Relaxed structures from a DFT study of O on C's site at the C core of the basal 30° Shockley partial in SiC (P63mc)

They can include metastable forms and reference structures, such as a clean host or a free molecule. Learned potentials proposed many of the starting structures, and made any amorphous part.

The defect in the dipole's cell (C447OSi448, charge +2), relaxed in r2SCAN:
896
Lattice="19.1785 -20.1684 -0.681 18.2296 20.1684 0.7312 0 0 12.3107" pbc="T T T"
Si 20.817 -2.2 0.133
C 15.362 -0.332 0.064
Si 11.821 0.282 0.083
C 17.272 -17.957 0.189
Si 20.839 -17.333 0.194
C 20.89 -15.443 0.248
C 20.897 -5.352 0.242
Si 19.105 -4.729 0.227
C 19.051 -2.833 0.156
C 24.439 -2.797 0.189
Si 15.481 -2.221 0.184
Si 26.219 -2.156 0.213
C 15.554 -15.434 0.282
Si 19.116 -14.809 0.257
C 19.142 -12.914 0.289
C 24.5 -12.925 0.315
Si 15.587 -12.286 0.322
Si 20.927 -12.29 0.29
C 15.592 -10.401 0.322
C 20.933 -10.398 0.301
Si 17.37 -9.771 0.3
Si 22.714 -9.764 0.323
C 17.36 -7.877 0.282
C 22.706 -7.861 0.317
Si 15.581 -7.26 0.297
Si 20.918 -7.245 0.283
C 15.558 -5.372 0.268
Si 13.778 -4.753 0.31
Si 24.474 -4.699 0.279
C 13.725 -2.857 0.264
C 13.806 -12.902 0.362
C 10.257 -10.387 0.426
C 26.288 -10.404 0.384
Si 12.037 -9.771 0.374
Si 28.071 -9.77 0.45
C 12.033 -7.887 0.355
Si 10.256 -7.278 0.415
Si 26.284 -7.217 0.391
C 10.252 -5.396 0.423
C 26.281 -5.302 0.358
Si 10.228 -2.326 0.45
C 10.233 -0.503 0.436
C 28.067 -7.857 0.475
Si 8.474 -4.789 0.511
Si 29.894 -4.705 0.538
C 31.672 -5.35 0.593
C 8.476 -2.915 0.568
C 29.935 -2.8 0.595
C 3.227 -2.843 0.666
Si 5.006 -2.222 0.655
Si 31.753 -2.196 0.683
C 5.105 -0.328 0.742
C 31.87 -0.298 0.828
Si 3.34 0.312 0.771
Si 8.639 0.28 0.772
Si 35.423 0.322 0.834
Si 30.147 0.359 0.891
C 3.433 2.2 0.873
C 8.828 2.142 1.017
C 30.207 2.246 1.02
Si 7.041 2.805 0.953
Si 33.745 2.848 0.957
C 7.085 4.693 1
Si 5.3 5.343 0.967
Si 7.111 7.86 1.041
Si 28.493 2.97 1.144
Si 10.697 5.297 1.125
Si 32.022 5.378 1.066
C 10.689 7.209 1.123
C 28.487 4.819 1.164
Si 26.708 5.425 1.244
C 26.709 7.299 1.233
Si 12.472 7.852 1.204
Si 28.488 7.908 1.172
C 12.464 9.752 1.214
Si 24.926 10.403 1.228
C 24.93 12.286 1.222
Si 12.473 12.921 1.246
C 24.993 2.259 1.323
C 12.496 4.681 1.257
C 23.181 4.756 1.324
Si 16.076 5.35 1.325
Si 21.401 5.376 1.343
C 16.051 7.245 1.281
C 21.384 7.266 1.31
Si 17.827 7.877 1.303
Si 23.153 7.9 1.285
C 17.818 9.765 1.292
C 23.15 9.779 1.266
Si 14.248 10.389 1.26
Si 19.596 10.4 1.293
C 14.253 12.29 1.28
C 19.603 12.293 1.3
Si 17.827 12.915 1.308
Si 23.158 12.91 1.27
C 17.853 14.805 1.339
C 23.177 14.795 1.301
Si 16.081 15.437 1.336
Si 21.411 15.432 1.338
C 14.339 2.188 1.421
C 19.703 2.216 1.428
Si 12.524 2.788 1.358
Si 17.914 2.837 1.425
Si 23.213 2.872 1.376
C 17.864 4.725 1.356
C 16.133 17.334 1.397
Si 17.924 17.963 1.416
C 23.351 -0.297 1.535
Si 19.8 0.321 1.532
Si 25.069 0.37 1.457
C 18.004 19.859 1.494
C 18.049 -0.322 1.564
Si 14.462 0.298 1.599
C 19.934 -17.959 1.718
Si 18.17 -17.328 1.736
C 16.388 -2.846 1.723
C 21.732 -2.821 1.695
Si 18.147 -2.211 1.68
Si 23.501 -2.185 1.693
C 12.694 -0.36 1.697
C 18.217 -15.439 1.791
Si 16.449 -14.803 1.821
Si 21.79 -14.812 1.798
C 21.818 -12.914 1.828
Si 18.253 -12.289 1.832
C 18.26 -10.401 1.838
Si 20.039 -9.768 1.837
C 14.698 -7.884 1.846
C 20.031 -7.871 1.823
Si 18.248 -7.254 1.815
C 18.224 -5.364 1.778
C 23.582 -5.334 1.819
Si 16.441 -4.74 1.789
Si 21.781 -4.719 1.775
C 27.2 -2.73 1.823
Si 12.836 -2.243 1.813
C 16.472 -12.912 1.852
Si 12.925 -12.273 1.912
Si 23.605 -12.292 1.851
C 12.928 -10.397 1.904
C 23.61 -10.396 1.868
Si 14.705 -9.773 1.865
Si 25.393 -9.761 1.913
C 25.388 -7.849 1.919
Si 12.919 -7.273 1.883
Si 23.597 -7.233 1.86
C 12.903 -5.39 1.867
Si 27.189 -4.667 1.905
Si 9.364 -9.772 1.973
C 9.364 -7.894 1.959
Si 7.588 -7.279 2.025
Si 28.966 -7.228 2.032
C 28.975 -5.319 2.047
Si 11.126 -4.785 1.961
C 11.095 -2.889 1.991
C 7.594 -5.404 2.053
Si 5.833 -4.753 2.112
Si 7.64 -2.256 2.145
Si 29.038 -2.176 2.13
Si 32.582 -4.724 2.156
C 5.865 -2.86 2.176
C 32.63 -2.824 2.221
Si 2.35 -2.208 2.217
Si 34.432 -2.202 2.262
C 7.742 -0.361 2.268
C 2.429 -0.313 2.29
Si 0.671 0.319 2.312
Si 5.987 0.296 2.31
C 29.227 -0.286 2.409
C 34.517 -0.306 2.36
Si 32.763 0.332 2.392
Si 4.336 2.828 2.435
Si 27.609 0.55 2.491
C 6.113 2.183 2.454
C 32.846 2.22 2.491
C 4.391 4.718 2.489
Si 9.777 2.74 2.634
Si 31.101 2.869 2.562
C 9.79 4.651 2.632
C 31.126 4.752 2.611
Si 7.998 5.315 2.563
C 8.007 7.224 2.586
C 27.607 2.36 2.701
Si 29.372 5.421 2.693
C 29.376 7.295 2.702
Si 9.792 7.85 2.653
C 9.787 9.755 2.679
Si 11.57 10.391 2.744
Si 25.834 2.929 2.834
C 25.825 4.794 2.801
Si 13.396 5.331 2.797
Si 24.049 5.402 2.848
C 13.375 7.23 2.758
C 18.72 7.255 2.849
C 24.043 7.284 2.822
Si 15.154 7.866 2.809
Si 20.492 7.886 2.846
Si 25.816 7.907 2.778
C 15.144 9.759 2.805
C 20.486 9.772 2.83
C 25.815 9.781 2.759
Si 16.925 10.394 2.828
Si 22.261 10.404 2.81
C 11.569 12.3 2.77
C 16.932 12.291 2.842
C 22.268 12.292 2.812
Si 15.153 12.914 2.829
Si 20.495 12.915 2.84
C 11.602 2.132 2.891
C 22.354 2.231 2.934
Si 15.241 2.826 2.947
C 15.191 4.713 2.865
C 20.526 4.737 2.894
Si 18.743 5.362 2.889
C 15.177 14.808 2.86
C 20.518 14.803 2.87
Si 18.749 15.436 2.887
C 18.797 17.33 2.944
C 26.046 -0.254 3.019
C 17.038 2.206 2.974
Si 20.572 2.85 2.953
C 15.413 -0.336 3.126
C 20.697 -0.311 3.091
Si 17.155 0.312 3.086
Si 22.441 0.337 3.052
C 19.049 -2.834 3.234
Si 20.813 -2.2 3.212
C 17.271 -17.956 3.265
Si 20.833 -17.33 3.272
C 20.887 -15.44 3.326
Si 19.113 -14.807 3.336
C 15.568 -5.379 3.344
C 20.896 -5.353 3.32
Si 19.105 -4.73 3.305
C 13.754 -2.874 3.33
C 24.445 -2.789 3.266
Si 15.499 -2.224 3.255
Si 26.231 -2.139 3.295
Si 11.788 0.249 3.277
C 15.554 -15.433 3.359
C 13.807 -12.902 3.439
C 19.141 -12.912 3.367
C 24.499 -12.922 3.392
Si 15.587 -12.287 3.399
Si 20.925 -12.288 3.368
C 15.594 -10.404 3.398
C 20.932 -10.397 3.379
Si 17.371 -9.773 3.378
Si 22.714 -9.764 3.401
C 12.034 -7.895 3.432
C 17.364 -7.88 3.359
C 22.706 -7.862 3.395
Si 15.586 -7.265 3.374
Si 20.918 -7.246 3.361
C 26.281 -5.302 3.436
Si 13.79 -4.765 3.382
Si 24.476 -4.696 3.357
C 10.256 -10.388 3.504
C 26.288 -10.403 3.462
Si 12.038 -9.776 3.451
Si 28.071 -9.769 3.527
Si 10.252 -7.295 3.489
Si 26.284 -7.216 3.469
C 10.246 -5.429 3.499
C 28.067 -7.856 3.552
Si 8.476 -4.796 3.589
Si 29.892 -4.702 3.62
Si 10.231 -2.329 3.603
C 31.67 -5.348 3.671
C 8.474 -2.92 3.655
C 3.215 -2.845 3.742
C 29.929 -2.795 3.681
Si 4.988 -2.221 3.73
Si 31.746 -2.19 3.765
C 5.058 -0.325 3.813
Si 3.314 0.315 3.844
C 31.845 -0.292 3.915
Si 8.579 0.263 3.867
Si 35.424 0.322 3.91
Si 30.099 0.366 3.998
C 3.422 2.205 3.952
Si 7.029 2.808 4.029
Si 33.744 2.849 4.034
Si 5.297 5.347 4.044
C 10.213 -0.511 4.147
C 8.807 2.139 4.095
C 30.201 2.246 4.101
C 7.08 4.698 4.078
Si 32.022 5.378 4.144
Si 7.11 7.862 4.119
Si 28.476 2.937 4.235
C 28.483 4.803 4.242
Si 10.701 5.302 4.198
C 10.691 7.213 4.201
Si 28.486 7.909 4.25
C 12.503 4.687 4.326
Si 26.709 5.421 4.322
C 26.708 7.297 4.311
Si 12.473 7.853 4.282
C 12.465 9.753 4.292
C 23.149 9.778 4.344
Si 14.249 10.39 4.338
Si 24.925 10.4 4.306
C 24.929 12.281 4.302
Si 12.472 12.922 4.324
Si 23.157 12.908 4.348
C 24.993 2.263 4.397
Si 12.539 2.797 4.416
C 17.864 4.725 4.436
C 23.18 4.756 4.402
Si 16.076 5.35 4.403
Si 21.401 5.376 4.421
C 16.051 7.245 4.36
C 21.383 7.266 4.387
Si 17.827 7.877 4.381
Si 23.151 7.899 4.363
C 17.818 9.765 4.37
Si 19.596 10.4 4.371
C 14.253 12.292 4.358
C 19.604 12.293 4.378
Si 17.827 12.915 4.386
C 17.853 14.805 4.417
C 23.172 14.791 4.378
Si 16.082 15.437 4.414
Si 21.407 15.43 4.415
Si 25.094 0.374 4.524
C 14.358 2.19 4.489
C 19.704 2.216 4.508
Si 17.916 2.837 4.504
Si 23.216 2.87 4.452
C 16.132 17.334 4.473
Si 17.923 17.964 4.493
C 23.356 -0.29 4.596
Si 14.541 0.297 4.65
Si 19.799 0.321 4.615
C 18.004 19.859 4.571
C 12.85 -0.372 4.729
C 18.047 -0.321 4.652
C 19.932 -17.959 4.798
Si 18.168 -17.328 4.815
C 16.39 -2.845 4.805
C 21.731 -2.82 4.771
Si 18.148 -2.21 4.761
Si 23.5 -2.178 4.767
C 18.216 -15.439 4.869
Si 16.448 -14.803 4.899
Si 21.788 -14.809 4.875
C 16.471 -12.911 4.931
C 21.817 -12.913 4.906
Si 18.253 -12.289 4.911
Si 23.605 -12.293 4.929
C 18.26 -10.401 4.917
C 23.61 -10.396 4.947
Si 14.709 -9.779 4.943
Si 20.039 -9.768 4.916
C 14.708 -7.895 4.923
C 20.031 -7.872 4.902
Si 18.248 -7.254 4.893
Si 23.597 -7.233 4.938
C 12.931 -5.423 4.941
C 18.225 -5.365 4.857
C 23.581 -5.335 4.895
Si 16.442 -4.741 4.867
Si 21.782 -4.718 4.852
C 27.194 -2.733 4.902
Si 12.879 -2.266 4.871
Si 12.925 -12.273 4.989
C 12.929 -10.397 4.983
Si 25.393 -9.761 4.992
C 9.363 -7.895 5.042
C 25.388 -7.848 4.998
Si 12.933 -7.291 4.959
Si 11.158 -4.845 5.017
Si 27.187 -4.665 4.984
C 11.172 -3.014 5.022
Si 9.364 -9.773 5.054
Si 7.587 -7.28 5.104
Si 28.966 -7.228 5.109
C 7.589 -5.406 5.13
C 28.973 -5.32 5.126
Si 5.826 -4.757 5.187
Si 32.583 -4.724 5.232
C 5.842 -2.869 5.248
Si 7.598 -2.252 5.205
Si 29.02 -2.152 5.216
C 32.634 -2.826 5.295
Si 2.349 -2.208 5.297
Si 34.434 -2.202 5.338
C 7.608 -0.359 5.317
C 2.429 -0.313 5.377
C 34.523 -0.306 5.433
Si 0.67 0.319 5.395
Si 5.92 0.305 5.379
C 29.154 -0.259 5.499
Si 32.771 0.334 5.462
C 6.098 2.189 5.53
Si 4.329 2.835 5.512
C 32.847 2.222 5.567
Si 31.1 2.869 5.637
C 4.387 4.722 5.566
Si 8.002 5.313 5.636
Si 9.798 2.744 5.684
C 9.797 4.653 5.703
C 31.126 4.754 5.688
C 8.008 7.222 5.663
Si 9.793 7.85 5.73
C 27.588 2.373 5.778
Si 29.373 5.424 5.763
C 13.374 7.227 5.838
C 29.376 7.298 5.777
C 9.788 9.755 5.756
C 25.815 9.78 5.837
Si 11.57 10.392 5.822
C 11.569 12.3 5.848
C 10.245 -0.518 5.9
C 11.638 2.152 5.945
Si 25.833 2.934 5.906
C 15.19 4.712 5.945
C 25.82 4.8 5.88
Si 13.395 5.326 5.876
Si 24.048 5.404 5.925
C 18.721 7.255 5.927
C 24.041 7.286 5.9
Si 15.154 7.865 5.887
Si 20.492 7.886 5.924
Si 25.815 7.907 5.856
C 15.143 9.758 5.883
C 20.486 9.771 5.908
Si 16.925 10.394 5.906
Si 22.261 10.403 5.889
C 16.932 12.291 5.92
C 22.268 12.292 5.891
Si 15.153 12.914 5.907
Si 20.495 12.915 5.918
C 15.178 14.808 5.937
C 20.517 14.802 5.95
C 22.358 2.231 6.013
Si 15.239 2.825 6.023
Si 20.575 2.849 6.033
C 20.527 4.736 5.972
Si 18.744 5.362 5.967
Si 18.749 15.436 5.966
C 18.795 17.331 6.024
C 25.947 -0.284 6.061
Si 22.452 0.337 6.124
Si 27.587 0.556 6.138
C 17.037 2.206 6.055
C 15.406 -0.333 6.227
C 20.705 -0.311 6.171
Si 11.874 0.267 6.165
Si 17.153 0.312 6.18
C 17.27 -17.957 6.344
C 19.051 -2.833 6.314
C 24.43 -2.8 6.344
Si 15.502 -2.222 6.339
Si 20.816 -2.2 6.291
Si 20.834 -17.331 6.351
C 15.552 -15.434 6.438
C 20.888 -15.442 6.404
Si 19.114 -14.808 6.414
C 19.141 -12.913 6.445
Si 20.926 -12.289 6.447
C 17.364 -7.88 6.439
Si 20.918 -7.246 6.439
C 15.567 -5.377 6.424
C 20.897 -5.353 6.398
Si 19.106 -4.73 6.384
Si 24.471 -4.699 6.435
C 13.754 -2.869 6.417
Si 26.205 -2.143 6.359
C 13.805 -12.902 6.518
C 24.502 -12.927 6.469
Si 15.587 -12.287 6.479
C 15.593 -10.404 6.479
C 20.932 -10.398 6.458
C 26.288 -10.405 6.54
Si 12.038 -9.775 6.53
Si 17.371 -9.773 6.457
Si 22.714 -9.764 6.479
C 12.034 -7.893 6.51
C 22.706 -7.862 6.473
Si 15.586 -7.264 6.452
Si 26.284 -7.215 6.547
C 26.28 -5.301 6.515
Si 13.79 -4.763 6.459
Si 10.251 -2.323 6.478
C 10.257 -10.389 6.584
Si 28.071 -9.77 6.605
C 28.067 -7.856 6.63
Si 10.254 -7.291 6.571
C 10.25 -5.417 6.574
C 31.673 -5.35 6.748
Si 8.48 -4.787 6.652
Si 29.895 -4.701 6.694
C 8.49 -2.906 6.694
Si 8.666 0.249 6.749
C 3.218 -2.845 6.824
C 29.938 -2.8 6.75
Si 4.992 -2.222 6.808
Si 31.754 -2.193 6.838
C 5.068 -0.328 6.912
Si 3.32 0.314 6.937
C 31.878 -0.296 6.983
Si 35.421 0.322 6.99
C 3.426 2.203 7.032
Si 30.146 0.348 7.054
C 8.85 2.114 7.145
Si 7.048 2.79 7.092
Si 33.742 2.848 7.112
Si 5.303 5.339 7.119
C 30.202 2.244 7.175
C 7.091 4.684 7.152
Si 32.02 5.378 7.222
Si 7.112 7.86 7.196
Si 28.483 2.977 7.296
C 28.49 4.829 7.318
Si 10.699 5.298 7.274
C 10.69 7.21 7.279
Si 28.487 7.907 7.328
C 12.497 4.679 7.411
Si 26.709 5.425 7.398
C 16.052 7.245 7.438
C 26.708 7.3 7.389
Si 12.473 7.853 7.36
Si 23.152 7.899 7.441
C 12.465 9.752 7.37
C 17.818 9.765 7.448
C 23.149 9.778 7.423
Si 14.249 10.389 7.416
Si 19.596 10.4 7.448
Si 24.926 10.401 7.385
C 14.253 12.291 7.436
C 24.929 12.284 7.382
Si 12.473 12.922 7.401
Si 23.157 12.908 7.427
C 24.998 2.254 7.478
Si 12.531 2.787 7.488
Si 23.22 2.869 7.532
C 17.864 4.725 7.514
C 23.182 4.754 7.48
Si 16.077 5.35 7.482
Si 21.402 5.375 7.499
C 21.384 7.266 7.466
Si 17.827 7.877 7.459
C 19.603 12.293 7.456
Si 17.827 12.915 7.464
C 17.852 14.805 7.495
C 23.173 14.792 7.459
Si 16.081 15.438 7.492
Si 21.408 15.43 7.494
Si 25.07 0.356 7.605
C 14.343 2.188 7.569
C 19.704 2.215 7.587
Si 17.915 2.838 7.583
C 16.131 17.334 7.552
Si 17.922 17.964 7.573
C 18.053 -0.321 7.734
C 23.344 -0.297 7.691
Si 14.476 0.299 7.73
Si 19.804 0.321 7.696
C 18.002 19.859 7.653
Si 18.15 -2.21 7.842
Si 23.499 -2.184 7.848
C 12.695 -0.361 7.795
C 19.934 -17.96 7.876
Si 18.169 -17.328 7.892
C 18.217 -15.44 7.947
C 18.225 -5.364 7.935
Si 16.442 -4.74 7.946
Si 21.781 -4.719 7.931
C 16.391 -2.845 7.886
C 21.73 -2.822 7.852
Si 12.852 -2.247 7.939
Si 16.449 -14.804 7.977
Si 21.794 -14.815 7.952
C 16.471 -12.912 8.009
C 21.821 -12.917 7.983
Si 18.253 -12.289 7.989
Si 23.608 -12.297 8.006
C 18.26 -10.401 7.995
C 23.611 -10.399 8.025
Si 14.704 -9.771 8.021
Si 20.039 -9.768 7.994
C 14.697 -7.881 8
C 20.03 -7.872 7.98
Si 12.918 -7.27 8.035
Si 18.248 -7.253 7.971
Si 23.597 -7.233 8.017
C 12.902 -5.382 8.017
C 23.581 -5.335 7.976
C 27.206 -2.72 7.974
Si 12.925 -12.272 8.069
C 12.928 -10.395 8.062
Si 9.365 -9.771 8.132
Si 25.394 -9.762 8.069
C 9.364 -7.891 8.12
C 25.388 -7.849 8.075
Si 11.127 -4.775 8.084
Si 27.191 -4.659 8.059
C 11.091 -2.851 8.076
Si 7.59 -7.273 8.181
Si 28.966 -7.227 8.187
C 7.6 -5.391 8.205
C 28.975 -5.318 8.202
Si 5.835 -4.751 8.262
Si 32.582 -4.724 8.311
C 5.875 -2.857 8.321
Si 7.65 -2.256 8.26
Si 29.051 -2.164 8.29
C 32.632 -2.825 8.376
Si 2.351 -2.209 8.376
Si 34.433 -2.202 8.418
C 7.812 -0.365 8.355
Si 6.016 0.29 8.434
C 2.429 -0.314 8.459
C 34.522 -0.306 8.517
Si 0.671 0.319 8.475
Si 32.768 0.331 8.548
Si 27.637 0.552 8.509
C 29.274 -0.292 8.596
C 6.131 2.172 8.602
C 32.847 2.22 8.646
Si 4.345 2.821 8.587
C 4.398 4.711 8.643
Si 31.099 2.867 8.713
Si 8.003 5.307 8.713
C 8.009 7.217 8.74
Si 9.788 2.733 8.754
C 9.795 4.64 8.78
C 31.126 4.752 8.767
Si 29.373 5.423 8.848
Si 9.793 7.848 8.808
C 9.787 9.753 8.834
C 27.621 2.369 8.861
C 13.374 7.227 8.914
C 29.376 7.297 8.86
Si 25.817 7.907 8.934
C 25.816 9.781 8.916
Si 11.569 10.391 8.899
C 11.569 12.299 8.925
C 11.602 2.116 9.034
Si 25.852 2.925 8.983
C 15.188 4.711 9.021
C 25.828 4.793 8.956
Si 13.394 5.328 8.952
Si 18.744 5.362 9.045
Si 24.053 5.401 9.002
C 18.721 7.255 9.005
C 24.044 7.284 8.978
Si 15.154 7.865 8.965
Si 20.493 7.886 9.002
C 15.143 9.758 8.961
C 20.486 9.771 8.986
Si 16.925 10.394 8.984
Si 22.261 10.404 8.967
C 16.931 12.291 8.997
C 22.268 12.293 8.969
Si 15.153 12.914 8.985
Si 20.494 12.915 8.996
C 15.178 14.808 9.015
C 20.518 14.803 9.028
Si 18.749 15.436 9.044
C 17.031 2.205 9.131
C 22.357 2.23 9.091
Si 15.235 2.824 9.102
Si 20.574 2.849 9.111
C 20.527 4.736 9.05
C 18.797 17.331 9.102
C 26.062 -0.246 9.165
Si 17.139 0.311 9.248
Si 22.449 0.337 9.21
C 15.379 -0.334 9.287
C 20.703 -0.311 9.255
Si 11.843 0.266 9.31
C 17.272 -17.957 9.422
Si 20.841 -17.335 9.427
C 19.05 -2.833 9.394
C 24.449 -2.788 9.42
Si 15.488 -2.223 9.412
Si 20.815 -2.2 9.371
Si 26.235 -2.124 9.44
C 15.554 -15.434 9.515
C 20.892 -15.445 9.481
Si 19.116 -14.81 9.491
C 19.143 -12.914 9.522
C 24.505 -12.932 9.547
Si 20.927 -12.291 9.523
C 20.933 -10.399 9.535
Si 17.37 -9.771 9.534
C 17.36 -7.877 9.515
Si 15.582 -7.26 9.53
Si 20.918 -7.245 9.517
C 15.559 -5.372 9.5
C 20.896 -5.353 9.477
Si 13.782 -4.754 9.537
Si 19.104 -4.729 9.463
Si 24.479 -4.693 9.511
C 13.732 -2.859 9.487
C 13.807 -12.902 9.596
Si 15.587 -12.286 9.555
C 15.592 -10.4 9.555
C 26.289 -10.406 9.617
Si 12.037 -9.77 9.607
Si 22.714 -9.765 9.556
C 12.033 -7.884 9.588
C 22.705 -7.863 9.551
Si 10.255 -7.278 9.643
Si 26.285 -7.215 9.623
C 10.253 -5.394 9.646
C 26.283 -5.3 9.59
O 10.246 -0.528 9.62
C 10.257 -10.385 9.662
Si 28.071 -9.771 9.682
C 28.067 -7.857 9.707
Si 8.482 -4.781 9.737
Si 10.244 -2.349 9.655
C 31.672 -5.351 9.826
Si 29.895 -4.706 9.775
C 8.494 -2.877 9.79
C 29.937 -2.805 9.839
C 3.229 -2.842 9.897
Si 5.009 -2.222 9.882
Si 31.752 -2.191 9.922
Si 8.633 0.25 9.941
C 5.116 -0.328 9.967
Si 3.344 0.311 10.002
C 31.866 -0.294 10.078
Si 35.425 0.321 10.068
Si 30.122 0.357 10.134
C 3.437 2.199 10.106
C 8.869 2.088 10.232
Si 7.05 2.782 10.176
Si 33.744 2.848 10.189
C 7.098 4.675 10.231
Si 5.306 5.334 10.198
C 30.211 2.241 10.259
Si 32.022 5.378 10.299
Si 7.113 7.858 10.274
Si 28.489 2.936 10.374
C 28.486 4.803 10.402
Si 10.697 5.295 10.354
C 10.689 7.207 10.356
Si 12.472 7.851 10.437
Si 28.487 7.91 10.407
C 12.464 9.751 10.447
C 12.496 4.68 10.48
Si 26.712 5.419 10.475
C 16.051 7.243 10.515
C 21.384 7.266 10.543
C 26.71 7.297 10.466
Si 17.827 7.876 10.537
Si 23.153 7.9 10.518
C 17.817 9.765 10.525
C 23.15 9.779 10.5
Si 14.248 10.388 10.493
Si 19.596 10.399 10.526
Si 24.926 10.403 10.461
C 14.253 12.29 10.513
C 19.603 12.293 10.534
C 24.93 12.286 10.457
Si 12.473 12.92 10.479
Si 17.827 12.915 10.542
Si 23.158 12.911 10.503
C 23.177 14.796 10.533
C 14.339 2.188 10.646
C 25.002 2.266 10.552
Si 12.528 2.794 10.582
Si 23.22 2.871 10.607
C 17.862 4.724 10.591
C 23.183 4.755 10.557
Si 16.074 5.348 10.559
Si 21.403 5.376 10.576
C 17.853 14.805 10.573
Si 16.082 15.437 10.57
Si 21.411 15.432 10.57
C 16.133 17.334 10.63
Si 25.117 0.382 10.663
C 19.7 2.215 10.664
Si 17.911 2.836 10.66
Si 17.924 17.963 10.65
C 18.005 19.859 10.731
C 18.036 -0.321 10.808
C 23.378 -0.289 10.76
Si 14.477 0.298 10.806
Si 19.794 0.321 10.772
C 21.737 -2.819 10.927
Si 18.141 -2.21 10.918
Si 23.509 -2.179 10.921
C 12.718 -0.359 10.866
C 19.937 -17.961 10.952
Si 18.171 -17.329 10.969
C 18.218 -15.44 11.024
Si 21.794 -14.814 11.03
Si 18.246 -7.252 11.048
C 18.221 -5.363 11.012
C 23.584 -5.334 11.05
Si 16.436 -4.738 11.024
Si 21.784 -4.718 11.007
C 16.378 -2.842 10.962
Si 12.85 -2.248 11.029
Si 16.45 -14.804 11.054
C 16.472 -12.911 11.086
C 21.82 -12.917 11.061
Si 12.926 -12.271 11.145
Si 18.254 -12.289 11.066
Si 23.608 -12.296 11.083
C 12.927 -10.393 11.138
C 18.26 -10.401 11.071
C 23.611 -10.398 11.101
Si 14.705 -9.771 11.098
Si 20.039 -9.768 11.07
Si 25.394 -9.762 11.146
C 14.698 -7.883 11.078
C 20.029 -7.871 11.057
Si 12.921 -7.271 11.115
Si 23.598 -7.232 11.092
C 12.907 -5.388 11.098
Si 27.188 -4.666 11.136
C 27.198 -2.731 11.056
Si 9.366 -9.766 11.208
C 9.367 -7.882 11.195
C 25.388 -7.849 11.152
Si 11.134 -4.79 11.175
C 11.109 -2.899 11.174
Si 7.59 -7.272 11.256
Si 28.965 -7.23 11.264
C 7.598 -5.392 11.28
C 28.973 -5.322 11.281
Si 5.833 -4.752 11.342
Si 32.584 -4.726 11.388
C 5.868 -2.86 11.402
Si 7.636 -2.258 11.374
Si 29.024 -2.166 11.364
C 32.636 -2.828 11.453
Si 2.358 -2.209 11.451
Si 34.435 -2.202 11.495
C 7.768 -0.366 11.464
C 2.445 -0.314 11.528
Si 0.679 0.318 11.549
Si 5.999 0.296 11.529
C 29.169 -0.268 11.641
C 34.527 -0.307 11.593
Si 32.777 0.332 11.618
C 6.127 2.178 11.684
C 32.851 2.221 11.724
Si 4.344 2.824 11.666
C 4.396 4.713 11.721
Si 31.106 2.87 11.788
C 31.128 4.753 11.844
Si 8.002 5.309 11.796
C 8.008 7.218 11.818
C 27.596 2.361 11.938
Si 9.799 2.735 11.864
C 9.793 4.644 11.86
Si 29.375 5.423 11.919
C 29.377 7.297 11.934
Si 9.792 7.848 11.886
C 9.787 9.753 11.911
C 25.824 4.797 12.036
Si 13.391 5.324 12.033
C 13.372 7.225 11.992
Si 15.153 7.864 12.042
Si 25.818 7.908 12.01
C 15.143 9.757 12.038
C 25.818 9.783 11.992
Si 11.569 10.39 11.977
Si 22.262 10.405 12.043
C 11.569 12.299 12.003
C 22.269 12.294 12.045
C 11.626 2.155 12.113
Si 25.83 2.934 12.064
C 15.186 4.709 12.1
C 20.527 4.736 12.127
Si 18.744 5.362 12.122
Si 24.049 5.404 12.08
C 18.721 7.255 12.082
C 24.044 7.286 12.055
Si 20.493 7.886 12.079
C 20.486 9.772 12.063
Si 16.925 10.393 12.061
C 16.931 12.29 12.075
Si 15.153 12.913 12.062
Si 20.495 12.916 12.073
C 15.179 14.807 12.093
C 20.52 14.804 12.104
Si 18.751 15.436 12.121
Si 27.615 0.551 12.154
C 17.027 2.204 12.21
C 22.359 2.231 12.166
Si 15.23 2.822 12.184
Si 20.574 2.849 12.186
C 18.801 17.332 12.178
C 20.709 -0.311 12.323
C 25.99 -0.277 12.253
Si 17.129 0.311 12.329
Si 22.456 0.338 12.278
